Relaxed point defects in Ba2ThO4 (Pbca)

Each is one defect in a periodic cell, named by the atoms that it adds and removes. Nearby atoms may have rearranged, and its site needn't be the most stable one. Unless it was free, the lattice is the bulk crystal's, which may come from another functional.

Ba in place of one O atom (Ba33O63Th16, charge -4), loosely relaxed in r2SCAN:
112
Lattice="-12.8408 0 0 0 0 13.6144 -6.4204 12.8156 0" pbc="T T T"
Th -12.826 12.766 0.043
O -11.272 4.803 0.058
O -4.566 5.018 0.125
O -11.286 1.788 0.228
Th -9.548 9.566 0.15
O -4.971 1.732 0.326
O -11.477 8.19 0.332
O -5.102 8.224 0.339
O -11.034 11.347 0.359
O -17.419 11.436 0.392
Ba -12.906 3.181 2.046
Ba -3.312 6.538 2.023
Ba -3.055 0.098 2.083
Ba -9.551 0.162 2.076
Ba -12.883 9.759 2.091
O -0.344 0.139 2.205
O -9.111 2.684 2.2
O -2.708 3.136 2.183
Ba -6.49 3.271 2.151
O -13.326 6.025 2.187
Ba -7.791 7.36 2.191
O -15.514 9.318 2.237
Ba -6.299 10.151 2.206
O -8.903 10.324 2.282
O -13.356 12.462 2.262
Ba -10.499 6.054 2.48
O -12.338 2.737 4.527
O -5.812 2.828 4.558
Ba -9.631 3.255 4.632
O -3.43 6.326 4.6
O -12.46 9.705 4.624
O -16.48 12.552 4.62
O -10.117 12.77 4.577
Ba -6.328 0.104 4.715
Ba -3.23 3.415 4.679
Ba -13.157 6.789 4.663
Ba -16.055 9.843 4.718
Ba -9.673 9.849 4.72
Ba -12.694 0.168 4.76
O -5.792 9.655 4.755
Ba -6.347 6.809 4.949
O -10.997 5.485 4.984
O -8.2 1.792 6.393
O -1.783 1.898 6.477
O -7.881 4.987 6.51
O -14.188 5.082 6.491
O -14.72 8.341 6.522
O -7.73 11.541 6.493
O -8.27 8.323 6.636
O -14.18 11.494 6.572
Th -6.396 3.194 6.742
Th -12.722 3.301 6.742
Th -9.748 6.351 6.682
Th -3.174 0.039 6.801
Th -9.599 0.014 6.881
Th -16.062 6.442 6.854
Th -12.821 9.648 6.865
Th -6.417 9.682 6.951
O -4.569 4.582 7.089
O -11.405 1.423 7.18
O -5.024 1.377 7.217
O -11.502 7.781 7.172
O -10.977 11.016 7.246
O -5.059 7.797 7.373
O -17.388 11.027 7.404
O -10.998 4.586 7.606
Ba -3.076 3.02 8.832
Ba -9.45 3.046 8.941
Ba -12.837 6.186 8.904
Ba -6.633 6.169 8.877
Ba -9.588 9.335 8.933
Ba -12.827 12.6 8.898
Ba -6.526 12.79 8.885
O -13.348 3.306 9.002
O -6.828 3.412 8.983
O -15.433 6.603 9.035
O -9.205 6.631 9.028
Ba -15.938 9.394 8.977
O -8.984 0.298 9.091
O -2.727 0.297 9.061
O -13.318 9.854 9.109
O -7.055 10.013 9.123
O -5.767 6.738 11.246
O -12.262 0.232 11.323
O -3.725 3.309 11.301
O -12.356 6.694 11.344
Ba -6.272 2.758 11.381
O -10.116 3.281 11.365
O -16.566 9.936 11.392
O -12.295 12.774 11.405
Ba -12.666 3.053 11.534
Ba -3.229 6.13 11.455
Ba -6.369 9.491 11.547
O -10.09 9.828 11.493
Ba -9.647 12.531 11.542
Ba -16.083 12.687 11.542
Ba -9.764 6.258 11.56
Ba -12.686 9.498 11.603
O -7.687 4.523 12.529
O -14.31 4.61 13.036
O -8.132 7.882 12.964
O -14.75 7.747 13.143
O -8.144 1.408 13.184
O -1.74 1.423 13.175
O -7.809 11.081 13.19
Th -6.446 6.281 13.33
O -14.247 10.957 13.291
Th -12.773 0.05 13.544
Th -3.208 3.173 13.551
Th -9.478 3.304 13.583
Th -12.928 6.384 13.553
Th -16.093 9.56 13.607

Ba in place of one O atom (Ba33O63Th16, charge +3, atomic moments summing to 0.3 μB), loosely relaxed in r2SCAN:
112
Lattice="-12.8408 0 0 0 0 13.6144 -6.4204 12.8156 0" pbc="T T T"
Th -3.214 3.136 0.038
Th -16.1 9.605 0.02
Th -6.431 12.737 0.06
O -5.005 1.743 0.333
O -11.053 5.058 0.289
O -11.594 8.253 0.317
O -11.015 11.417 0.297
O -11.444 1.801 0.38
O -5.089 8.137 0.39
O -4.715 4.932 0.582
O -17.382 11.467 0.587
Ba -6.991 9.318 1.876
Ba -9.317 0.562 1.953
Ba -3.193 0.09 2.08
Ba -6.454 3.188 2.058
Ba -12.877 3.468 2.064
Ba -15.966 6.573 2.056
Ba -9.879 6.573 2.117
Ba -12.912 9.796 2.119
O -9.111 3.174 2.158
O -13.315 6.204 2.219
O -9.497 9.312 2.218
O -13.236 12.784 2.195
O -2.614 2.856 2.256
O -15.625 9.465 2.32
O -6.924 12.332 2.307
Ba -17.607 11.123 3.226
O -10.29 0.338 4.432
O -5.924 9.169 4.38
O -5.843 3.002 4.544
O -12.468 3.201 4.62
O -10.217 6.115 4.599
O -3.54 6.383 4.643
O -12.453 9.266 4.604
O -10.128 12.526 4.584
Ba -6.306 0.156 4.727
Ba -13.089 0.58 4.734
Ba -9.787 3.325 4.707
Ba -3.23 3.427 4.704
Ba -9.797 9.751 4.74
Ba -12.818 6.467 4.773
Ba -6.254 6.493 4.825
Ba -15.859 9.102 4.949
O -8.21 8.185 6.329
O -14.26 11.36 6.279
O -8.264 1.764 6.417
O -1.898 1.865 6.428
O -7.771 5.009 6.431
O -7.716 11.491 6.384
O -14.254 4.973 6.53
O -14.482 7.996 6.74
Th -6.413 9.592 6.664
O -17.28 10.781 6.687
Th -16.098 12.766 6.654
Th -6.44 3.131 6.783
Th -9.616 6.367 6.808
Th -9.632 12.782 6.831
Th -12.86 3.213 6.924
Th -12.808 9.594 6.869
Th -3.212 6.275 6.98
O -11.543 1.302 7.135
O -5.034 7.726 7.051
O -5.079 1.284 7.186
O -4.612 4.49 7.203
O -10.965 10.936 7.204
O -11.014 4.566 7.288
O -11.361 7.824 7.269
O -9.288 0.06 8.947
Ba -9.578 2.909 8.875
Ba -6.48 6.147 8.869
Ba -12.934 6.258 8.884
Ba -16.055 9.446 8.908
Ba -9.471 9.38 8.851
O -6.77 9.847 8.932
Ba -13.029 12.611 8.858
Ba -6.458 12.578 8.904
O -2.621 0.198 9.049
Ba -3.199 2.896 8.952
O -6.974 3.337 9.017
O -9.017 6.658 9.033
O -13.469 9.913 9.045
O -13.457 3.405 9.111
O -15.604 6.657 9.162
O -5.896 0.181 11.306
O -10.235 3.441 11.316
O -5.896 6.641 11.346
O -12.372 6.682 11.343
O -10.172 9.734 11.305
O -12.342 0.064 11.443
O -3.768 3.413 11.434
Ba -9.758 6.224 11.448
O -16.648 9.908 11.422
Ba -12.836 2.924 11.538
Ba -6.356 2.92 11.468
Ba -3.263 6.129 11.538
Ba -12.834 9.415 11.463
Ba -6.377 9.429 11.45
Ba -16.15 12.599 11.495
Ba -9.684 12.571 11.499
O -7.804 4.587 13.09
O -8.216 1.431 13.206
O -14.262 4.543 13.248
O -1.832 1.299 13.255
O -14.789 7.743 13.284
O -14.249 10.946 13.267
O -7.819 10.876 13.282
O -8.241 7.722 13.439
Th -9.666 3.266 13.508
Th -6.407 6.315 13.462
Th -9.758 9.553 13.521
Th -12.827 12.768 13.526
Th -12.911 6.408 13.554

Ba in place of one O atom (Ba33O63Th16, charge +1, atomic moments summing to 0.4 μB), relaxed in r2SCAN:
112
Lattice="-12.8408 0 0 0 0 13.6144 -6.4204 12.8156 0" pbc="T T T"
Th -6.423 12.715 0.08
O -5.014 1.787 0.246
O -5.107 8.156 0.201
O -11.047 5.038 0.313
O -10.966 11.451 0.262
O -11.464 1.796 0.363
O -4.672 4.933 0.381
O -11.621 8.288 0.352
O -17.364 11.451 0.621
Ba -6.902 9.232 1.899
Ba -9.241 0.509 2.01
Ba -12.919 3.428 2.048
Ba -16.056 6.558 2.046
Ba -3.222 0.12 2.093
Ba -6.419 3.215 2.078
Ba -9.804 6.544 2.142
Ba -13.007 9.848 2.141
O -6.667 0.037 2.165
O -2.68 2.873 2.239
O -9.081 3.124 2.176
O -13.402 6.135 2.218
O -15.705 9.242 2.236
O -9.43 9.303 2.228
O -6.936 12.486 2.307
Ba -17.562 11.139 3.252
O -5.919 9.202 4.415
O -10.475 0.562 4.473
O -5.801 2.929 4.557
O -12.548 3.288 4.626
O -10.283 6.159 4.613
O -12.509 9.314 4.634
O -10.14 12.458 4.592
Ba -6.334 0.078 4.731
Ba -13.11 0.613 4.717
Ba -9.832 3.311 4.684
Ba -3.214 3.479 4.701
O -3.494 6.363 4.66
Ba -12.871 6.45 4.749
Ba -9.809 9.72 4.73
Ba -6.237 6.497 4.839
Ba -15.753 9.191 4.928
O -8.275 1.77 6.382
O -1.928 1.886 6.438
O -7.794 4.979 6.413
O -8.221 8.192 6.359
O -7.704 11.511 6.39
O -14.202 11.398 6.516
O -14.252 5.002 6.596
Th -16.113 12.791 6.605
Th -6.408 9.602 6.663
O -17.279 10.815 6.672
Th -6.436 3.115 6.761
Th -9.624 6.356 6.8
O -14.474 8.018 6.765
Th -9.633 12.773 6.829
Th -12.872 3.222 6.936
Th -12.783 9.585 6.926
Th -3.219 6.319 6.982
O -5.02 7.775 7.135
O -11.533 1.343 7.2
O -5.089 1.262 7.203
O -4.623 4.509 7.18
O -10.923 10.91 7.242
O -11.028 4.569 7.305
O -11.351 7.812 7.311
Ba -6.485 6.138 8.843
Ba -13.064 12.615 8.849
O -9.323 0.086 8.929
Ba -9.587 2.902 8.868
Ba -3.196 2.905 8.915
Ba -12.943 6.262 8.919
Ba -9.46 9.348 8.878
Ba -16.037 9.482 8.892
O -6.784 9.864 8.931
Ba -6.443 12.569 8.908
O -2.601 0.206 9.038
O -6.971 3.304 8.999
O -9.022 6.626 9.028
O -13.457 3.423 9.122
O -13.436 9.86 9.104
O -15.598 6.665 9.169
O -5.883 0.177 11.29
O -10.232 3.376 11.327
O -5.927 6.616 11.293
O -10.154 9.749 11.324
O -12.346 0.076 11.443
O -3.73 3.374 11.38
O -12.328 6.673 11.376
O -16.647 9.957 11.386
Ba -12.829 2.897 11.54
Ba -6.336 2.933 11.466
Ba -3.293 6.128 11.544
Ba -9.739 6.177 11.455
Ba -12.811 9.405 11.516
Ba -6.384 9.392 11.458
Ba -16.166 12.625 11.493
Ba -9.67 12.56 11.49
O -7.838 4.557 13.049
O -8.224 1.4 13.198
O -14.228 4.529 13.218
O -14.763 7.743 13.204
O -1.826 1.278 13.254
O -8.269 7.712 13.331
O -14.238 10.948 13.328
O -7.795 10.853 13.29
Th -6.437 6.287 13.443
Th -9.667 3.226 13.539
Th -12.802 12.783 13.508
Th -3.198 3.132 13.603
Th -12.901 6.408 13.59
Th -9.74 9.546 13.553
Th -16.104 9.584 13.597

Ba in place of one O atom (Ba33O63Th16, charge -1, atomic moments summing to 0.4 μB), loosely relaxed in r2SCAN:
112
Lattice="-12.8408 0 0 0 0 13.6144 -6.4204 12.8156 0" pbc="T T T"
Th -12.811 0 0.007
Th -9.665 3.191 0.022
Th -3.212 3.152 0.032
Th -12.774 12.8 0.012
O -4.741 4.883 0.072
O -10.935 11.469 0.136
O -11.107 5.051 0.206
O -11.456 8.269 0.235
O -17.546 11.238 0.216
O -4.968 8.106 0.352
O -4.963 1.757 0.565
Ba -9.56 6.434 1.998
Ba -6.472 9.722 2.012
Ba -6.535 3.398 2.066
Ba -3.264 6.491 2.058
O -13.372 6.623 2.146
Ba -12.855 9.554 2.135
Ba -15.656 12.189 2.079
Ba -9.496 12.66 2.079
O -9.246 3.779 2.163
O -2.929 3.803 2.226
Ba -13.182 3.943 2.171
O -6.875 6.176 2.198
O -15.557 9.459 2.174
O -9.165 9.785 2.198
O -13.056 12.258 2.232
O -6.763 12.361 2.214
Ba -11.27 1.629 3.079
O -11.938 3.856 4.512
O -16.834 12.204 4.464
O -5.973 2.986 4.597
O -3.831 6.52 4.564
O -9.908 6.642 4.604
O -12.243 9.344 4.616
O -6.132 9.413 4.606
O -10.041 12.681 4.619
Ba -6.304 0.196 4.656
Ba -3.318 3.223 4.694
Ba -12.644 6.568 4.721
Ba -6.456 6.665 4.704
Ba -16.257 9.535 4.714
Ba -9.64 9.592 4.747
Ba -9.318 3.723 4.77
Ba -6.662 12.465 4.842
O -14.238 4.969 6.314
O -14.235 11.45 6.288
O -1.837 1.805 6.489
O -7.743 5.084 6.489
O -14.666 8.201 6.479
O -8.294 1.859 6.552
Th -12.777 3.193 6.585
O -8.202 8.195 6.637
Th -16.101 12.771 6.606
O -7.98 11.237 6.659
O -11.598 1.226 6.804
Th -3.202 6.351 6.769
Th -12.869 9.622 6.804
Th -6.419 3.184 6.874
Th -9.626 6.433 6.913
Th -6.401 9.549 6.934
Th -9.672 12.8 6.89
O -4.54 4.493 7.148
O -10.948 4.556 7.234
O -17.414 10.933 7.166
O -5.086 1.348 7.261
O -5.014 7.735 7.252
O -11.469 7.799 7.259
O -11.092 11.017 7.275
Ba -2.993 3.008 8.837
Ba -12.888 6.126 8.844
O -9.336 0.182 8.938
Ba -9.618 2.911 8.902
O -13.189 3.328 8.899
Ba -6.493 6.184 8.911
Ba -16.018 9.379 8.891
Ba -9.507 9.494 8.885
Ba -13.07 12.65 8.871
Ba -6.401 12.686 8.904
O -15.498 6.438 9.005
O -13.474 9.938 9.02
O -2.587 0.249 9.068
O -7 3.425 9.095
O -9.063 6.67 9.097
O -6.867 9.882 9.134
O -12.274 6.63 11.262
O -5.887 6.691 11.326
O -10.132 9.843 11.315
O -16.588 9.912 11.304
O -5.946 0.235 11.352
O -12.289 0.376 11.425
O -3.624 3.202 11.368
O -10.184 3.311 11.42
Ba -12.746 9.493 11.448
Ba -12.805 3.077 11.502
Ba -3.308 6.096 11.467
Ba -9.687 6.184 11.513
Ba -6.326 9.436 11.549
Ba -9.697 12.687 11.504
Ba -6.318 3.004 11.553
Ba -16.093 12.642 11.554
O -14.655 7.81 12.91
O -7.911 4.636 13.097
O -14.316 4.673 13.166
O -14.294 11.048 13.231
O -7.781 11.011 13.177
O -8.256 7.777 13.279
O -1.904 1.253 13.412
O -8.025 1.565 13.359
Th -6.445 6.376 13.537
Th -12.862 6.481 13.465
Th -16.049 9.517 13.492
Th -9.616 9.618 13.534

Ba in place of one O atom (Ba33O63Th16, charge -3, atomic moments summing to 0.5 μB), relaxed in r2SCAN:
112
Lattice="-12.8408 0 0 0 0 13.6144 -6.4204 12.8156 0" pbc="T T T"
Th -12.833 12.762 0.038
O -11.262 4.811 0.117
O -4.557 5.031 0.125
Th -9.55 9.585 0.117
O -11.299 1.797 0.217
O -4.986 1.739 0.333
O -11.469 8.2 0.397
O -5.109 8.227 0.353
O -17.419 11.446 0.387
O -11.033 11.362 0.362
Ba -12.892 3.206 2.045
Ba -3.32 6.547 2.029
Ba -3.049 0.074 2.079
Ba -9.579 0.189 2.086
Ba -12.92 9.788 2.093
O -0.34 0.134 2.211
O -9.147 2.739 2.204
O -2.695 3.1 2.191
Ba -6.506 3.282 2.152
O -13.323 6.037 2.19
Ba -7.736 7.395 2.192
O -15.533 9.321 2.237
Ba -6.27 10.197 2.22
O -8.888 10.279 2.252
O -13.377 12.482 2.264
Ba -10.498 6.163 2.396
O -12.321 2.839 4.555
O -5.806 2.842 4.557
Ba -9.638 3.369 4.648
O -3.485 6.315 4.621
O -12.36 9.476 4.601
O -16.536 12.532 4.613
O -10.12 12.671 4.574
Ba -6.318 0.141 4.706
Ba -3.227 3.429 4.683
Ba -13.168 6.718 4.69
O -5.79 9.636 4.741
Ba -16.058 9.83 4.724
Ba -9.639 9.837 4.696
Ba -12.718 0.211 4.768
O -10.847 5.736 4.931
Ba -6.313 6.77 4.937
O -8.225 1.807 6.364
O -1.794 1.874 6.456
O -7.86 5.001 6.494
O -14.206 5.054 6.51
O -14.705 8.315 6.52
O -14.17 11.474 6.492
O -7.746 11.521 6.466
O -8.278 8.307 6.58
Th -6.405 3.185 6.747
Th -3.184 0.025 6.802
Th -12.753 3.261 6.786
Th -9.722 6.379 6.766
Th -9.599 0.003 6.853
Th -16.057 6.432 6.878
Th -12.812 9.623 6.852
Th -6.417 9.674 6.928
O -4.584 4.58 7.125
O -11.426 1.386 7.19
O -5.033 1.364 7.206
O -10.972 10.994 7.22
O -11.49 7.791 7.277
O -5.063 7.784 7.352
O -17.39 11.016 7.379
O -10.995 4.568 7.539
Ba -3.102 2.987 8.846
Ba -9.477 3.019 8.94
Ba -6.591 6.145 8.902
Ba -12.84 6.163 8.927
Ba -9.589 9.363 8.949
Ba -12.84 12.588 8.89
Ba -6.516 12.743 8.901
O -13.369 3.306 9.024
O -6.859 3.383 8.981
O -15.426 6.62 9.047
Ba -15.941 9.405 8.975
O -8.992 0.283 9.067
O -2.725 0.26 9.058
O -9.163 6.625 9.054
O -13.325 9.877 9.09
O -7.046 9.985 9.104
O -5.745 6.724 11.249
O -12.252 0.242 11.323
O -3.729 3.295 11.311
Ba -6.281 2.758 11.386
O -10.135 3.327 11.358
O -12.338 6.702 11.36
O -16.569 9.937 11.392
O -12.316 12.79 11.399
Ba -12.688 3.049 11.541
Ba -3.212 6.124 11.457
Ba -6.37 9.486 11.538
O -10.111 9.839 11.479
Ba -16.076 12.672 11.534
Ba -9.749 6.253 11.561
Ba -12.7 9.497 11.584
Ba -9.664 12.558 11.551
O -7.681 4.515 12.569
O -8.116 7.896 12.965
O -14.305 4.61 13.057
O -8.162 1.402 13.2
O -1.745 1.424 13.186
O -14.752 7.748 13.16
O -7.815 11.096 13.166
Th -6.437 6.282 13.312
O -14.24 10.946 13.289
Th -12.776 0.054 13.538
Th -3.211 3.172 13.562
Th -9.491 3.297 13.57
Th -12.929 6.392 13.554
Th -16.096 9.567 13.606

Ba in place of one Th atom (Ba33O64Th15, charge -2), loosely relaxed in r2SCAN:
112
Lattice="-12.8408 0 0 0 0 13.6144 -6.4204 12.8156 0" pbc="T T T"
Th -6.421 -0.001 0.001
Th -9.59 3.253 0.019
Th -6.417 6.436 0.003
Th -16.004 9.598 0.045
O -5.154 1.912 0.368
O -10.929 5.137 0.379
O -4.57 5.104 0.419
O -11.556 8.254 0.413
O -5.057 8.274 0.398
O -10.981 11.47 0.393
O -11.384 2.056 0.523
O -17.179 11.39 0.589
Ba -3.126 0.224 2.088
Ba -9.586 0.32 2.093
Ba -12.936 3.425 2.105
Ba -6.429 3.476 2.115
Ba -15.968 6.599 2.108
Ba -9.56 6.623 2.118
Ba -12.857 9.856 2.11
Ba -6.517 9.903 2.079
O -2.704 2.961 2.229
O -13.373 6.12 2.247
O -6.956 6.187 2.244
O -9.127 9.318 2.234
O -13.394 12.591 2.238
O -8.994 3.093 2.271
O -15.395 9.237 2.276
O -7.14 12.409 2.523
O -12.299 2.996 4.59
O -5.844 2.979 4.599
O -10.201 6.137 4.593
O -3.767 6.126 4.585
O -12.247 9.356 4.585
O -5.855 9.362 4.571
O -16.546 12.603 4.58
O -10.236 12.618 4.589
Ba -6.387 0.257 4.688
Ba -9.693 3.423 4.711
Ba -3.255 3.399 4.708
Ba -12.783 6.631 4.691
Ba -6.357 6.643 4.692
Ba -16.105 9.862 4.657
Ba -9.652 9.881 4.674
Ba -12.764 0.194 4.764
O -8.244 1.847 6.379
O -1.826 1.826 6.426
O -14.196 5.058 6.395
O -7.777 5.059 6.376
O -8.264 8.244 6.352
O -14.702 8.258 6.35
O -14.191 11.449 6.369
O -7.845 11.405 6.374
Th -9.604 0.002 6.805
Th -12.832 3.211 6.816
Th -6.416 3.216 6.819
Th -9.63 6.407 6.805
Th -3.209 6.407 6.805
Th -12.839 9.599 6.791
Th -6.422 9.604 6.793
Th -9.654 12.812 6.805
O -11.411 1.41 7.238
O -5.064 1.367 7.244
O -11.479 7.757 7.236
O -5.061 7.756 7.217
O -17.43 10.988 7.187
O -11.013 10.967 7.234
O -10.992 4.57 7.261
O -4.556 4.556 7.261
Ba -9.607 2.933 8.94
Ba -12.898 6.174 8.92
Ba -6.469 6.182 8.924
Ba -16.007 9.413 8.907
Ba -9.566 9.391 8.904
Ba -12.864 12.556 8.926
Ba -6.49 12.62 8.85
O -9.016 0.197 9.021
O -2.709 0.212 9.029
Ba -3.154 2.954 8.955
O -13.403 3.454 9.038
O -7.011 3.458 9.023
O -15.49 6.688 9.025
O -9.052 6.678 9.016
O -13.416 9.833 9.01
O -6.958 9.818 9.019
O -12.113 0.411 11.089
O -3.86 3.572 11.339
O -10.266 9.72 11.343
O -5.864 0.221 11.378
O -10.135 3.499 11.379
O -12.301 6.624 11.371
O -5.882 6.693 11.368
O -16.56 9.855 11.387
Ba -12.74 2.916 11.529
Ba -6.403 2.959 11.499
Ba -9.693 6.192 11.491
Ba -3.285 6.211 11.502
Ba -12.833 9.338 11.496
Ba -6.327 9.387 11.504
Ba -9.671 12.493 11.516
Ba -16.125 12.589 11.518
O -2.09 1.41 13.042
O -7.874 10.759 13.089
O -8.28 1.342 13.217
O -14.199 4.536 13.216
O -7.703 4.56 13.197
O -14.688 7.708 13.192
O -8.33 7.676 13.234
O -14.111 10.907 13.24
Ba -12.837 -0.001 13.61
Th -3.253 3.214 13.571
Th -12.843 6.377 13.611
Th -9.666 9.56 13.595

Ba in place of one Th atom (Ba33O64Th15, charge -1, atomic moments summing to 0.9 μB), relaxed in r2SCAN:
112
Lattice="-12.8408 0 0 0 0 13.6144 -6.4204 12.8156 0" pbc="T T T"
Th -6.42 -0.001 0
Th -9.59 3.252 0.012
Th -6.416 6.43 0.002
Th -16.006 9.594 0.039
O -5.136 1.902 0.369
O -10.944 5.124 0.375
O -4.573 5.089 0.418
O -11.544 8.254 0.41
O -5.054 8.267 0.394
O -10.982 11.467 0.388
O -11.377 2.031 0.512
O -17.207 11.38 0.575
Ba -3.16 0.234 2.089
Ba -9.569 0.312 2.099
Ba -12.928 3.432 2.111
Ba -6.44 3.467 2.115
Ba -15.968 6.601 2.115
Ba -9.557 6.617 2.119
Ba -12.864 9.853 2.114
Ba -6.508 9.863 2.08
O -2.696 2.958 2.225
O -13.37 6.128 2.242
O -6.949 6.194 2.238
O -9.125 9.327 2.234
O -13.381 12.598 2.238
O -9.012 3.087 2.261
O -15.411 9.251 2.268
O -7.108 12.441 2.483
O -12.303 2.985 4.589
O -5.846 2.976 4.593
O -10.196 6.14 4.589
O -3.761 6.125 4.581
O -12.257 9.361 4.583
O -5.862 9.365 4.564
O -16.554 12.608 4.579
O -10.219 12.616 4.578
Ba -6.382 0.25 4.701
Ba -9.692 3.422 4.716
Ba -3.255 3.399 4.716
Ba -12.781 6.633 4.698
Ba -6.354 6.633 4.701
Ba -16.104 9.856 4.669
Ba -9.666 9.866 4.687
Ba -12.756 0.207 4.771
O -8.243 1.841 6.385
O -1.821 1.821 6.428
O -14.197 5.057 6.399
O -7.782 5.053 6.381
O -8.263 8.245 6.357
O -14.7 8.257 6.358
O -14.2 11.447 6.374
O -7.83 11.418 6.381
Th -9.604 0.002 6.808
Th -12.835 3.215 6.819
Th -6.415 3.213 6.815
Th -9.629 6.407 6.806
Th -3.209 6.407 6.805
Th -12.841 9.601 6.795
Th -6.421 9.599 6.792
Th -9.654 12.812 6.803
O -11.426 1.396 7.231
O -5.056 1.368 7.238
O -11.476 7.762 7.231
O -5.06 7.758 7.212
O -17.435 10.993 7.185
O -11.014 10.973 7.227
O -10.994 4.569 7.254
O -4.558 4.558 7.254
Ba -6.499 12.608 8.842
Ba -9.593 2.948 8.925
Ba -3.154 2.958 8.943
Ba -12.902 6.181 8.912
Ba -6.473 6.182 8.915
Ba -16.005 9.414 8.899
Ba -9.566 9.392 8.897
Ba -12.871 12.564 8.911
O -9.036 0.198 9.033
O -2.701 0.206 9.031
O -13.396 3.45 9.047
O -7.001 3.454 9.026
O -15.496 6.689 9.029
O -9.059 6.674 9.022
O -13.413 9.837 9.018
O -6.955 9.829 9.021
O -12.147 0.377 11.129
O -3.845 3.559 11.347
O -5.877 0.214 11.376
O -10.135 3.488 11.378
O -12.308 6.619 11.375
O -5.885 6.684 11.372
O -10.246 9.726 11.351
O -16.566 9.859 11.391
Ba -12.749 2.954 11.53
Ba -6.396 2.961 11.496
Ba -9.699 6.196 11.492
Ba -3.287 6.21 11.495
Ba -12.82 9.348 11.497
Ba -6.332 9.379 11.499
Ba -9.688 12.501 11.512
Ba -16.093 12.58 11.518
O -2.059 1.424 13.052
O -7.88 10.783 13.099
O -8.277 1.346 13.223
O -14.203 4.545 13.22
O -7.714 4.559 13.201
O -14.685 7.725 13.193
O -8.314 7.69 13.237
O -14.126 10.915 13.241
Ba -12.838 -0.001 13.612
Th -3.25 3.219 13.576
Th -12.843 6.383 13.611
Th -9.666 9.562 13.6

Th in place of one O atom (Ba32O63Th17, charge +2, atomic moments summing to 0.8 μB), loosely relaxed in r2SCAN:
112
Lattice="-12.8408 0 0 0 0 13.6144 -6.4204 12.8156 0" pbc="T T T"
Th -12.901 6.417 0.039
Th -16.136 9.589 0.032
Th -6.395 12.734 0.009
O -4.941 1.706 0.138
O -11.397 1.809 0.2
O -11.078 5.019 0.195
O -4.667 4.95 0.325
O -8.136 7.82 0.263
O -11.054 11.367 0.331
O -17.259 11.562 0.546
O -11.466 8.214 0.581
O -5.275 8.258 0.564
Ba -9.331 0.655 1.998
Ba -12.94 3.242 2.024
Ba -3.109 0.068 2.088
Ba -6.377 3.148 2.053
O -9.133 3.36 2.137
Ba -16.047 6.495 2.076
Ba -13.05 9.759 2.129
O -0.389 0.205 2.228
O -6.748 0.32 2.174
O -2.763 2.901 2.222
O -13.394 6.088 2.241
Ba -9.731 6.222 2.197
Th -6.973 8.759 2.171
O -15.677 9.221 2.246
O -8.908 9.852 2.221
Ba -17.621 11.16 3.136
O -6.012 9.057 4.201
O -10.439 0.581 4.442
O -5.837 3.101 4.563
O -12.565 3.274 4.643
O -12.473 9.28 4.61
O -10.154 12.494 4.566
Ba -6.337 0.078 4.714
Ba -3.201 3.438 4.714
O -10.312 6.077 4.672
O -3.507 6.296 4.664
Ba -9.8 9.679 4.711
Ba -13.062 0.582 4.774
Ba -9.843 3.289 4.752
Ba -6.275 6.311 4.835
Ba -12.893 6.387 4.755
Ba -15.793 9.18 4.881
O -7.754 11.423 6.321
O -8.237 1.7 6.392
O -8.28 8.226 6.443
O -17.361 10.814 6.4
O -14.255 11.329 6.437
O -1.906 1.835 6.485
O -7.848 4.925 6.502
O -14.279 4.983 6.632
Th -6.437 9.561 6.621
Th -16.125 12.758 6.574
O -14.504 8.02 6.733
Th -6.435 3.089 6.789
Th -9.644 12.734 6.808
Th -9.648 6.355 6.851
Th -12.798 9.553 6.905
Th -12.88 3.222 6.957
Th -3.239 6.314 6.972
O -5.086 7.738 7.063
O -5.092 1.228 7.153
O -11.511 1.348 7.175
O -4.644 4.506 7.236
O -10.947 10.883 7.2
O -11.049 4.573 7.368
O -11.377 7.798 7.367
Ba -13.083 12.585 8.833
Ba -9.574 2.892 8.851
Ba -3.212 2.866 8.899
Ba -6.466 6.13 8.914
Ba -12.979 6.27 8.922
Ba -9.449 9.393 8.88
Ba -16.04 9.511 8.885
O -6.706 9.901 8.877
Ba -6.47 12.619 8.894
O -15.784 12.748 8.89
O -6.949 3.23 9.024
O -2.658 0.098 9.05
O -13.501 3.381 9.127
O -8.987 6.642 9.061
O -15.623 6.73 9.145
O -13.437 9.862 9.106
O -5.955 0.069 11.307
O -10.223 3.428 11.252
O -5.839 6.857 11.343
O -12.288 0.016 11.39
O -3.732 3.378 11.357
O -12.441 6.7 11.408
O -10.112 9.295 11.399
Ba -6.347 9.563 11.403
O -16.607 9.919 11.419
Ba -6.325 2.877 11.469
Ba -12.81 2.985 11.546
Ba -3.184 6.124 11.51
Ba -9.831 6.343 11.453
Ba -12.822 9.399 11.525
Ba -16.13 12.608 11.499
Ba -9.686 12.683 11.542
O -7.854 4.682 12.929
O -7.97 11.048 13.035
O -1.729 1.383 13.167
O -8.174 1.463 13.169
O -14.243 4.574 13.228
O -14.792 7.751 13.278
Th -9.647 3.268 13.425
Th -6.383 6.3 13.406
O -14.242 10.902 13.399
Th -12.838 12.762 13.546
Th -3.179 3.143 13.583
Th -9.698 9.591 13.603
